Relaxed surfaces of W2Te7Pb3 (P1)

Miller indices refer to the conventional cell with roughly a = 6.4 Å, b = 6.8 Å, c = 16.9 Å, alpha = 95.8°, beta = 85.9°, gamma = 90.0°. A slab's termination, or an adsorbate's site, needn't be the most stable one. Unless it was free, the lattice is the bulk crystal's, which may come from another functional.

A (001) slab (6 Pb, 14 Te and 4 W atoms), relaxed in r2SCAN+rVV10 with the first 6 atoms held:
24
Lattice="6.3997 0 0 0 6.7702 0 0 0 28.5097" pbc="T T F"
Te 5.318 2.434 13.697
Pb 2.217 2.78 13.723
Te 2.126 5.819 13.717
Pb 5.237 6.163 13.653
Te 0.525 0.781 16.976
Te 0.515 4.163 16.977
Te 5.316 2.406 7.317
Te 2.117 5.787 7.329
Pb 2.133 2.761 7.495
Pb 5.3 6.151 7.458
Pb 5.323 2.613 10.521
Pb 2.113 6.001 10.536
Te 2.116 2.439 10.603
Te 5.32 5.822 10.562
Te 3.774 2.474 17.566
Te 3.803 5.859 17.584
W 6.277 2.472 18.967
W 6.287 5.859 18.973
W 2.169 0.781 19.146
W 2.168 4.165 19.144
Te 4.664 0.783 20.541
Te 4.662 4.163 20.539
Te 1.524 2.473 21.135
Te 1.532 5.858 21.138

A (12-1) slab (24 Pb, 56 Te and 16 W atoms), relaxed in r2SCAN+rVV10 with the first 36 atoms held:
96
Lattice="14.4797 0 0 7.1104 17.1316 0 0 0 27.081" pbc="T T F"
Te 15.321 12.306 11.56
Te 8.1 9.179 11.936
Pb 8.162 12.351 11.906
Te 13.853 16.24 11.934
Te 21.122 16.217 11.923
Te 10.314 15.633 11.958
Te 17.546 15.633 11.966
Pb 15.434 9.184 12.094
Te 15.327 6.022 12.281
W 1.738 0.742 12.481
W 8.986 0.742 12.48
Pb 8.178 6.106 12.615
W 4.547 0.625 12.928
W 11.798 0.614 12.923
Te 5.26 12.456 13.046
Pb 12.732 12.443 13.315
Te 3.081 2.863 13.446
Te 10.348 2.857 13.441
Te 12.508 9.306 13.428
Te 6.793 2.256 13.477
Te 14.006 2.272 13.483
Pb 5.345 9.337 13.592
Te 5.266 6.174 13.766
Pb 12.748 6.201 14.027
Te 9.664 12.648 14.533
Te 16.922 9.521 14.908
Pb 16.985 12.693 14.878
Te 11.889 15.975 14.938
Te 19.137 15.975 14.93
Te 8.196 16.582 14.907
Te 15.465 16.56 14.895
Pb 9.777 9.526 15.066
Te 9.67 6.364 15.253
W 3.329 1.084 15.453
W 10.561 1.084 15.454
Pb 17 6.448 15.588
Te 9.625 8.846 7.584
Pb 9.474 11.938 7.72
Te 8.551 15.864 8.285
Pb 9.474 5.894 8.352
Te 15.765 15.732 8.415
Te 12.145 16.327 8.468
Te 19.372 16.351 8.452
Pb 13.864 11.983 9.02
Te 6.83 12.257 8.963
Te 14.066 8.902 9.174
Pb 6.831 8.972 9.166
Te 6.771 5.832 9.518
W 7.196 0.314 9.749
Pb 13.825 5.916 9.737
W 14.437 0.319 9.751
W 2.862 0.197 9.969
W 10.097 0.184 9.978
Te 11.124 12.331 10.193
Te 12.227 1.938 10.347
Te 8.65 2.446 10.326
Te 1.404 2.45 10.337
Pb 11.141 9.099 10.312
Te 4.973 1.962 10.358
Pb 18.428 12.078 10.437
Te 3.858 9.028 10.685
Te 11.057 5.955 10.914
Pb 3.989 5.991 11.116
W 13.379 0.985 15.842
W 6.147 0.964 15.851
Te 14.075 12.758 15.978
Pb 13.885 9.604 16.188
Te 15.637 2.831 16.338
Te 8.343 2.871 16.26
Te 11.964 3.262 16.379
Pb 6.679 12.878 16.388
Te 4.701 3.229 16.481
Te 6.74 9.66 16.499
Te 14.076 6.506 16.688
Pb 6.539 6.473 17.046
Pb 10.801 12.854 17.368
Te 18.32 12.963 17.526
Pb 18.347 9.822 17.64
Te 11.116 9.792 17.874
Te 13.734 16.464 17.998
Te 20.91 16.462 18.003
Te 10.093 16.895 18.027
Te 17.326 17.009 18.112
W 12.359 1.598 18.334
Pb 10.486 5.997 18.28
Te 3.774 6.679 18.259
W 5.1 1.524 18.401
W 8.011 1.58 18.411
W 0.821 1.482 18.467
Te 8.203 13.004 18.949
Pb 8.353 9.895 19.12
Te 10.164 2.955 19.567
Te 7.978 6.682 19.628
Te 2.931 2.522 19.868
Te 6.537 2.981 20.064
Te 13.809 2.96 20.05

A (101) slab (12 Pb, 28 Te and 8 W atoms), relaxed in r2SCAN+rVV10 with the first 22 atoms held:
48
Lattice="6.7702 0 0 -1.7136 17.8461 0 0 0 25.7906" pbc="T T F"
Te 2.434 3.491 10.408
W 0.782 15.662 10.95
Te 2.477 17.756 10.934
W 4.164 15.66 10.957
Te -0.917 17.753 10.961
Pb 2.638 6.501 11.378
Te 5.84 6.493 11.365
Te -0.912 13.68 12.047
Te 2.475 13.67 12.009
Pb -0.607 9.503 12.227
Te 2.434 9.52 12.317
Te 5.819 2.545 13.473
Pb 2.778 2.563 13.563
Te 0.785 16.241 13.736
Te 4.164 16.248 13.767
Te 2.456 5.573 14.426
Pb 6.024 5.564 14.413
Te 0.781 12.164 14.836
Te 4.163 12.168 14.827
W -0.913 14.261 14.834
W 2.472 14.256 14.818
Te 5.819 8.574 15.382
Te 0.779 17.548 7.07
Te 5.781 4.492 7.321
Te 5.889 0.219 7.603
Pb 2.772 4.522 7.604
Te 2.432 7.533 8.311
Pb -0.705 7.494 8.439
Te 0.783 14.147 8.633
Te 4.157 14.17 8.583
W -0.928 16.23 8.775
W 2.483 16.237 8.762
Te -0.969 10.49 9.353
Pb 2.785 10.413 9.494
Pb 6.103 3.481 10.096
Pb 2.717 8.59 15.696
Pb 6.176 1.652 16.297
Te 2.421 1.579 16.438
W 0.791 13.691 17.011
W 4.141 13.68 17.011
Te -0.925 15.764 17.162
Te 2.473 15.757 17.18
Pb 2.684 4.575 17.352
Te 5.821 4.533 17.48
Pb -0.611 7.544 18.186
Te 2.473 11.849 18.17
Te 2.399 7.576 18.469
Te -0.909 12.378 18.713

A (10-1) slab (12 Pb, 28 Te and 8 W atoms), relaxed in r2SCAN+rVV10 with the first 16 atoms held:
48
Lattice="6.7702 0 0 -1.7137 18.5705 0 0 0 26.8804" pbc="T T F"
W 2.495 3.095 11.516
W 5.878 3.098 11.523
Te -0.93 12.467 11.991
Pb 2.638 12.482 11.995
Te 2.498 5.362 13.235
Pb -0.606 9.537 13.16
Te 2.434 9.576 13.243
Te 5.878 5.387 13.254
Te 0.802 2.322 13.645
Te 4.188 2.289 13.624
Te -0.951 16.676 13.65
Pb 2.779 16.718 13.732
Pb -0.746 13.771 14.898
Te 2.456 13.787 14.902
W 0.801 4.592 15.364
W 4.186 4.578 15.356
Te 2.489 2.234 7.371
Te 5.88 2.261 7.374
Te -0.963 14.07 7.736
Pb 2.797 13.942 7.944
Te 2.437 11.081 9.063
Pb -0.687 11.206 9.16
W 0.802 2.08 9.516
W 4.18 2.072 9.505
Te 0.801 4.683 10.139
Te 4.187 4.674 10.13
Te 5.827 8.32 10.408
Pb -0.638 15.244 10.454
Te 2.439 15.345 10.547
Pb 2.799 8.376 10.551
Te 2.496 0.416 10.782
Te 5.87 0.416 10.768
Te 0.79 7.274 16.125
Te 4.19 7.255 16.085
Te -0.949 10.907 16.347
Pb -0.59 17.875 16.344
Pb 2.745 11.01 16.439
Te 2.438 17.934 16.485
Te 2.492 3.006 16.747
Te 5.881 2.997 16.741
W 2.493 5.606 17.365
W 5.873 5.602 17.372
Pb 2.696 15.048 17.733
Te -0.951 15.171 17.831
Pb -0.591 12.31 18.949
Te 2.419 12.184 19.157
Te 0.801 5.416 19.505
Te 4.183 5.447 19.508

A (100) slab (12 Pb, 28 Te and 8 W atoms), relaxed in r2SCAN+rVV10 with the first 20 atoms held:
48
Lattice="6.7702 0 0 -1.7137 17.0504 0 0 0 28.9616" pbc="T T F"
Te 0.781 15.33 11.963
Te 4.163 15.331 11.953
Te 0.797 2.498 12.732
Te 4.19 2.491 12.706
W 2.495 0.543 13.47
W 5.878 0.543 13.478
Te -0.951 12.174 13.758
Pb 2.779 12.186 13.849
Pb -0.746 9.017 13.93
Te 2.456 9.03 13.939
Te 5.819 5.861 14.134
Pb 2.778 5.911 14.211
Te -0.912 16.135 15.204
Te 2.475 16.112 15.172
Te 2.498 2.08 15.864
Te 5.878 2.097 15.891
Pb -0.607 12.299 16.868
Te 2.434 12.347 16.945
Pb 2.638 9.192 17.149
Te 5.84 9.18 17.14
Te -1.012 11.653 7.338
Te 2.41 8.433 7.387
Te 5.78 5.288 7.532
Pb 2.755 11.517 7.495
Pb -0.761 8.472 7.575
Pb 2.758 5.338 7.736
Te 2.494 0.708 9.162
Te 5.889 1.547 9.51
Pb -0.709 11.624 10.32
Te 2.397 11.774 10.448
Pb 6.081 5.183 10.478
Pb 2.573 8.577 10.54
Te 5.816 8.493 10.646
Te 2.416 5.351 10.684
W 0.783 0.253 11.27
W 4.205 0.25 11.258
Pb -0.596 6.042 17.07
Te 2.427 6.008 17.203
W 4.19 0.627 17.555
W 0.8 0.651 17.565
Te 0.775 15.733 18.33
Te 4.172 15.721 18.318
Te 0.791 2.9 19.225
Te 4.193 2.894 19.17
W 2.494 0.911 19.808
W 5.876 0.897 19.809
Te -0.911 17.005 21.731
Te 4.184 0.02 21.76

A (010) slab (12 Pb, 28 Te and 8 W atoms), relaxed in r2SCAN+rVV10 with the first 16 atoms held:
48
Lattice="6.3997 0 0 -1.0306 17.1053 0 0 0 27.8839" pbc="T T F"
Pb 1.187 6.435 11.716
Te 2.745 2.585 11.798
W 5.247 1.187 11.936
Te -0.54 16.135 12.158
Te 5.884 3.335 13.419
W 1.143 1.18 13.637
Te 2.615 16.887 13.778
Te 1.089 13.038 14.106
Te 4.29 9.924 14.441
Pb 4.189 13.095 14.447
Pb 1.076 9.912 14.628
Te 1.095 6.745 14.74
Pb 4.207 6.843 15.076
Te 2.777 2.902 15.166
W 5.26 1.517 15.305
Te -0.514 16.468 15.518
Te 2.892 1.784 7.733
Te 1.271 12.446 7.698
Te 4.443 9.244 7.939
Pb 4.426 12.394 7.965
Pb 1.219 9.214 8.25
Te -0.717 16.339 8.219
Te 1.246 6.11 8.56
Pb 4.305 6.205 8.693
W 4.911 0.87 9.012
Te 5.985 3.025 10.006
W 1.148 0.826 10.335
Te 2.467 16.366 10.457
Pb 1.263 12.74 10.656
Te 4.458 12.815 10.913
Pb 4.427 9.623 11.075
Te 1.222 9.608 11.327
Te 4.397 6.517 11.671
Te 5.91 3.687 16.829
W 1.112 1.509 17.003
Pb 1.133 13.331 17.091
Te 3.633 0.16 17.268
Pb 4.309 10.242 17.545
Te 4.275 13.377 17.45
Pb 1.122 7.164 17.756
Te 1.102 10.268 17.82
Te 4.297 7.11 18.113
Te 2.831 3.503 18.437
W 5.209 1.933 18.666
Te -0.628 16.846 18.987
W 1.441 1.932 19.946
Te 6.009 3.534 20.744
Te 3.445 1.075 21.278

A (1-20) slab (24 Pb, 56 Te and 16 W atoms), relaxed in r2SCAN+rVV10 with the first 36 atoms held:
96
Lattice="14.4797 0 0 0.1097 17.1359 0 0 0 27.0913" pbc="T T F"
Pb 10.003 12.234 11.492
W 3.43 0.462 11.625
W 10.682 0.473 11.629
Te 2.674 12.317 11.826
Pb 2.78 9.157 12.021
Te 4.885 2.706 12.131
Te 12.143 2.713 12.15
Te 1.201 2.105 12.167
Te 8.462 2.122 12.183
Pb 9.988 5.993 12.215
Te 9.925 9.163 12.179
Te 2.667 6.036 12.56
Pb 5.751 12.487 13.052
Te 12.749 12.512 13.314
Pb 12.828 9.349 13.493
Te 3.321 15.832 13.642
Te 10.55 15.832 13.64
Te 6.986 16.416 13.596
Te 14.254 16.439 13.61
Te 5.511 9.381 13.658
Pb 5.735 6.244 13.777
Te 12.743 6.23 14.048
W 4.662 0.937 14.15
W 11.907 0.938 14.157
Pb 1.18 12.583 14.464
W 1.859 0.822 14.601
W 9.087 0.811 14.597
Te 8.331 12.666 14.798
Pb 8.437 9.505 14.993
Te 6.858 2.453 15.139
Te 3.321 3.062 15.122
Te 10.542 3.054 15.103
Te 14.119 2.471 15.155
Pb 1.165 6.341 15.187
Te 1.103 9.512 15.151
Te 8.324 6.385 15.532
Te 6.777 15.722 7.036
Te 14.012 15.691 7.025
Te 10.385 16.15 7.213
Te 0.986 12.002 7.454
Te 3.151 15.758 7.508
Pb 1.363 8.783 7.968
Te 1.203 5.678 8.14
W 8.16 0.051 8.626
W 12.444 -0.001 8.679
W 0.995 17.122 8.662
W 5.344 17.113 8.748
Te 11.259 11.996 8.82
Pb 3.485 12.717 8.799
Te 3.094 1.706 8.976
Te 10.323 1.75 9.042
Te 6.699 2.233 9.084
Te 13.941 2.207 9.075
Te 4.122 8.872 9.217
Pb 11.349 8.86 9.447
Te 11.327 5.718 9.569
Pb 3.805 5.814 9.727
Pb 14.024 12.216 10.037
Te 7.075 12.175 10.39
Te 14.223 9.029 10.587
Te 12.155 15.444 10.609
Pb 14.169 5.812 10.706
Te 4.951 15.439 10.698
Te 1.321 15.819 10.809
Te 8.619 15.852 10.759
Pb 6.887 9.079 10.898
Te 7.076 5.923 11.114
W 6.267 0.582 11.237
W 13.485 0.572 11.23
Pb 11.469 12.692 15.964
Te 4.063 12.738 16.167
Te 11.343 9.656 16.401
Pb 11.43 6.601 16.657
Te 1.634 16.234 16.733
Te 12.426 16.726 16.723
Te 5.214 16.77 16.737
Pb 4.139 9.595 16.772
Te 8.859 16.265 16.768
Te 4.127 6.361 16.899
W 2.967 1.366 17.11
W 10.213 1.378 17.097
W 0.058 1.216 17.319
W 7.315 1.276 17.336
Pb 6.831 12.774 17.344
Te 14.257 12.849 17.56
Pb 14.308 9.71 17.919
Te 7.066 9.79 17.91
Te 14.32 6.427 18.13
Pb 6.867 6.706 18.072
Te 12.373 2.342 18.613
Te 5.145 2.388 18.609
Te 8.785 2.984 18.663
Pb 2.482 12.81 18.725
Te 1.532 2.811 18.79
Pb 2.484 6.764 19.373
Te 2.626 9.855 19.5

A (-121) slab (24 Pb, 56 Te and 16 W atoms), relaxed in r2SCAN+rVV10 with the first 40 atoms held:
96
Lattice="14.4797 0 0 5.7668 17.7354 0 0 0 27.6694" pbc="T T F"
W 0.593 0.456 11.574
W 7.827 0.454 11.568
Pb 4.331 5.955 11.685
Te 7.091 12.566 11.676
W 5.025 0.416 12.032
W 12.253 0.404 12.029
Te 11.49 6.056 12.018
Te 6.486 2.711 12.17
Te 13.707 2.701 12.153
Te 2.805 2.134 12.302
Te 10.024 2.114 12.289
Pb 7.171 9.479 12.382
Te 14.334 9.538 12.539
Pb 10.003 12.829 12.797
Te 17.153 12.967 13.113
Pb 14.557 6.465 13.183
Te 7.086 6.496 13.452
Pb 17.26 9.884 13.835
Te 9.925 9.917 13.989
Te 6.986 17.305 14.171
Te 14.254 17.33 14.181
Pb 5.751 13.34 14.293
Te 10.55 16.737 14.312
Te 17.801 16.736 14.314
W 6.25 1.298 14.446
W 13.484 1.296 14.44
Te 12.749 13.408 14.547
Pb 9.988 6.797 14.556
W 3.43 1.246 14.901
W 10.682 1.257 14.904
Te 2.667 6.898 14.889
Te 4.885 3.543 15.024
Te 12.143 3.553 15.041
Te 1.201 2.956 15.16
Te 8.462 2.976 15.173
Pb 12.828 10.32 15.253
Te 5.511 10.38 15.41
Pb 15.66 13.671 15.669
Te 8.331 13.809 15.984
Pb 5.735 7.306 16.054
Te 5.377 11.514 7.572
Te 6.8 15.5 7.777
Te 14.012 15.476 7.804
Te 10.387 15.923 7.946
Te 17.641 15.732 8.102
Pb 5.703 8.442 8.472
Te 15.491 11.833 8.776
Pb 7.996 11.971 8.882
Te 5.752 5.329 9.134
W 8.273 17.214 9.128
W 15.485 17.176 9.15
Te 11.916 1.186 9.212
Te 1.048 1.711 9.187
Te 8.309 1.709 9.191
W 12.561 17.199 9.177
W 19.827 17.168 9.226
Te 4.663 1.24 9.254
Te 8.533 8.809 9.62
Pb 18.12 12.914 9.616
Pb 15.853 8.766 9.952
Te 11.349 12.151 10.242
Te 15.875 5.734 10.62
Pb 8.312 5.855 10.682
Te 4.218 9.055 11.064
Pb 11.344 9.112 11.345
Pb 14.223 12.548 11.336
Te 12.16 15.855 11.369
Te 19.416 15.854 11.441
Te 15.807 16.248 11.489
Te 8.613 16.283 11.469
Te 12.824 7.212 16.253
Te 15.751 10.726 16.622
Pb 8.521 10.758 17.021
Pb 11.207 13.95 17.023
Te 18.677 14.075 17.13
Te 6.654 0.418 17.217
Te 13.914 0.423 17.216
W 4.541 2.222 17.276
W 11.789 2.2 17.285
Te 8.856 17.671 17.314
Te 16.084 17.652 17.294
Pb 15.761 7.709 17.353
W 1.641 2.139 17.514
W 8.876 2.127 17.519
Te 8.573 7.541 17.63
Pb 4.205 11.063 18.087
Te 11.46 11.111 18.093
Pb 6.764 14.329 18.491
Te 6.717 3.489 18.561
Te 13.964 3.466 18.574
Pb 11.365 8.1 18.646
Te 10.376 3.918 18.71
Te 3.119 3.96 18.684
Te 4.296 7.88 18.839
Te 7.029 11.48 19.646
Pb 6.912 8.424 20.015

A (01-2) slab (12 Pb, 28 Te and 8 W atoms), relaxed in r2SCAN+rVV10 with the first 17 atoms held:
48
Lattice="6.3997 0 0 -1.0305 20.7251 0 0 0 26.9456" pbc="T T F"
Te -0.54 20.49 11.512
Te 1.086 12.318 11.965
Pb 4.3 12.24 12.133
Te 5.894 4.148 12.493
W 5.247 1.549 12.746
Te 1.095 7.813 12.93
Pb 4.207 7.669 13.249
Te 2.615 20.008 13.232
Te 2.745 2.7 13.549
Te 4.281 14.954 13.77
W 1.143 0.438 14.034
Pb 1.169 14.705 14.016
Te -0.514 18.559 14.282
Te 4.29 10.423 14.769
Pb 1.076 10.292 14.903
Te 5.884 2.217 15.269
W 4.23 20.334 15.52
Te 2.477 4.507 6.549
Te 1.059 11.464 7.614
Pb 4.187 11.432 7.98
Te 0.44 1.756 8.652
W 1.249 4.227 8.681
Te 5.74 5.912 8.934
Pb 1.03 14.132 9.497
Te 4.262 14.128 9.454
W 5.284 3.489 10.05
Pb 1.045 9.778 10.065
Te 3.671 1.283 10.339
Te 4.261 9.565 10.331
Te 2.811 4.707 10.695
W 1.13 2.357 11.252
Pb 4.088 16.616 11.325
Te 1.04 16.565 11.487
Pb 1.183 6.017 15.342
Te 4.296 5.954 15.746
Te 2.562 17.986 16.08
Te 2.722 0.686 16.442
W 0.083 19.205 16.722
Pb 4.321 12.885 16.809
Te 1.128 12.956 16.779
Pb 4.313 8.656 17.344
Te 1.102 8.394 17.439
Te -0.361 16.771 17.821
Te 5.951 0.206 18.121
W 4.129 18.455 18.094
Pb 1.141 11.036 19.052
Te 4.326 11.224 19.291
Te 2.942 18.159 20.246

A (1-21) slab (24 Pb, 56 Te and 16 W atoms), relaxed in r2SCAN+rVV10 with the first 36 atoms held:
96
Lattice="14.4797 0 0 -5.5474 17.0483 0 0 0 27.0747" pbc="T T F"
W -3.688 16.516 11.674
W 3.54 16.507 11.668
Pb 5.735 4.951 11.808
Te 12.743 4.89 12.072
Pb -1.652 8.058 12.07
Te 5.511 8.061 12.237
Pb 5.751 11.225 12.182
Te -1.731 11.204 12.444
Te 6.858 0.981 12.488
Te 14.119 0.995 12.507
Te 3.321 1.583 12.577
Te 10.542 1.579 12.558
Pb 1.165 4.801 13.214
Te -3.929 14.417 13.344
Te 3.321 14.415 13.346
Te -0.226 15.019 13.421
Te 6.986 14.999 13.403
Te 8.324 4.784 13.561
Pb 8.437 7.951 13.574
Pb 1.18 11.073 13.589
Te 1.103 7.93 13.73
Te 8.331 11.097 13.933
W -2.463 16.534 14.244
W 4.771 16.534 14.238
W -5.283 16.332 14.655
W 1.969 16.341 14.662
Pb 11.392 4.776 14.796
Te 3.92 4.715 15.059
Pb 4.005 7.883 15.057
Te 11.168 7.886 15.224
Pb -3.071 11.05 15.17
Te 3.926 11.029 15.432
Te 5.297 0.82 15.494
Te 12.515 0.806 15.475
Te 1.719 1.404 15.545
Te 8.978 1.408 15.565
Te -0.467 15.607 6.755
Te 6.752 15.562 6.759
Te -4.101 15.861 7.073
Te 3.133 15.912 7.06
Te 11.292 5.107 7.686
Pb 11.388 8.257 7.986
Te -3.196 11.444 8.035
W 8.253 16.638 8.621
W 1.016 16.707 8.62
W -1.929 16.628 8.686
W 5.314 16.623 8.69
Te 6.927 5.099 9.079
Te -0.275 8.208 9.226
Pb -0.597 5.043 9.273
Te 1.478 1.2 9.353
Te 8.754 1.236 9.371
Te 5.087 1.691 9.503
Te 12.373 1.653 9.5
Pb 6.962 8.211 9.508
Te 6.942 11.372 9.454
Pb -0.601 11.33 9.617
Pb 9.691 4.731 10.169
Te -2.322 14.597 10.262
Te 4.894 14.587 10.262
Te 1.336 14.97 10.466
Te 8.6 14.95 10.493
Te 2.651 4.967 10.632
Te 9.829 8.063 10.638
Pb 9.737 11.297 10.571
Pb 2.515 8.085 10.975
Te 2.654 11.234 11
W -0.883 16.698 11.297
W 6.364 16.686 11.302
Pb 6.899 4.719 16.148
Te -0.288 4.467 16.476
Te 6.945 7.763 16.484
Pb 6.93 10.823 16.511
Te 1.621 14.276 16.458
Te 8.853 14.292 16.486
Te -2.061 14.752 16.538
Te 5.217 14.794 16.558
Pb -0.264 7.67 16.882
Te -0.289 10.878 16.857
W -4.164 16.444 17.213
W 3.082 16.434 17.221
W 0.166 16.264 17.411
W 7.424 16.308 17.426
Pb 2.51 4.612 17.644
Te 9.942 4.428 17.664
Te 2.667 7.635 18.021
Pb 9.92 7.629 18.005
Pb 2.5 10.655 17.975
Te 9.964 10.84 18.071
Te 3.554 0.113 18.868
Te 10.805 0.144 18.868
Pb 12.536 4.382 19.001
Te 7.2 0.517 19.13
Te -0.032 0.673 19.062
Pb -1.917 10.52 19.383
Te -1.77 7.457 19.589

A (10-2) slab (18 Pb, 42 Te and 12 W atoms), relaxed in r2SCAN+rVV10 with the first 48 atoms held:
72
Lattice="6.7702 0 0 -1.7137 21.9299 0 0 0 33.474" pbc="T T F"
Te 5.84 9.942 11.863
Pb 2.638 9.957 11.863
Te 0.797 1.943 12.173
Te 4.19 1.923 12.156
W 2.472 21.133 12.249
Te -0.951 14.441 12.337
W -0.913 21.149 12.253
Pb 2.779 14.504 12.404
Pb 6.164 7.431 13.774
Te 2.434 7.491 13.843
W 2.496 0.784 13.912
W 5.878 0.788 13.918
Te 0.781 19.997 14.006
Te 4.163 19.991 13.997
Pb -0.746 11.975 14.316
Te 2.456 11.992 14.316
Pb -0.607 16.354 14.792
Te 2.434 16.439 14.827
Te 2.498 3.429 14.962
Te 5.878 3.458 14.974
Te 0.802 0.609 16.171
Te 4.188 0.571 16.159
Te 5.819 9.529 16.32
Pb 2.778 9.614 16.354
Te -0.93 13.978 16.83
Pb 2.638 13.993 16.83
Te 0.797 5.979 17.14
Te 4.19 5.959 17.123
W 4.186 3.239 17.216
W 0.801 3.255 17.22
Te -0.951 18.477 17.303
Pb 2.779 18.539 17.371
Pb -0.606 11.467 18.741
Te 2.434 11.527 18.809
W 2.495 4.819 18.879
W 5.878 4.824 18.885
Te 2.495 2.103 18.972
Te 5.877 2.097 18.964
Pb -0.746 16.011 19.282
Te 2.456 16.028 19.282
Pb -0.607 20.39 19.758
Te 2.434 20.475 19.793
Te 2.498 7.464 19.929
Te 5.878 7.494 19.941
Te 0.802 4.645 21.137
Te 4.188 4.607 21.125
Te -0.951 13.565 21.287
Pb 2.778 13.65 21.32
Te 5.782 10.399 7.377
Pb 2.796 10.369 7.626
Te 2.434 7.85 9.382
Pb 6.073 7.991 9.443
Pb -0.658 12.258 9.739
Te 2.424 12.43 9.78
Te 4.164 20.967 10.123
Te 0.773 20.213 10.315
Te 5.815 5.522 11.397
Pb 2.821 5.633 11.514
Pb 2.674 17.967 21.709
Te -0.959 18.101 21.791
W 4.188 7.259 22.145
W 0.803 7.284 22.156
Te 0.787 10.053 22.156
Te 4.186 10.056 22.178
Pb -0.561 15.552 23.517
Te 2.406 15.486 23.723
W 2.501 8.79 23.814
W 5.857 8.791 23.824
Te 2.494 6.115 23.906
Te 5.88 6.112 23.904
Te 0.803 9.62 25.8
Te 4.183 8.879 25.969
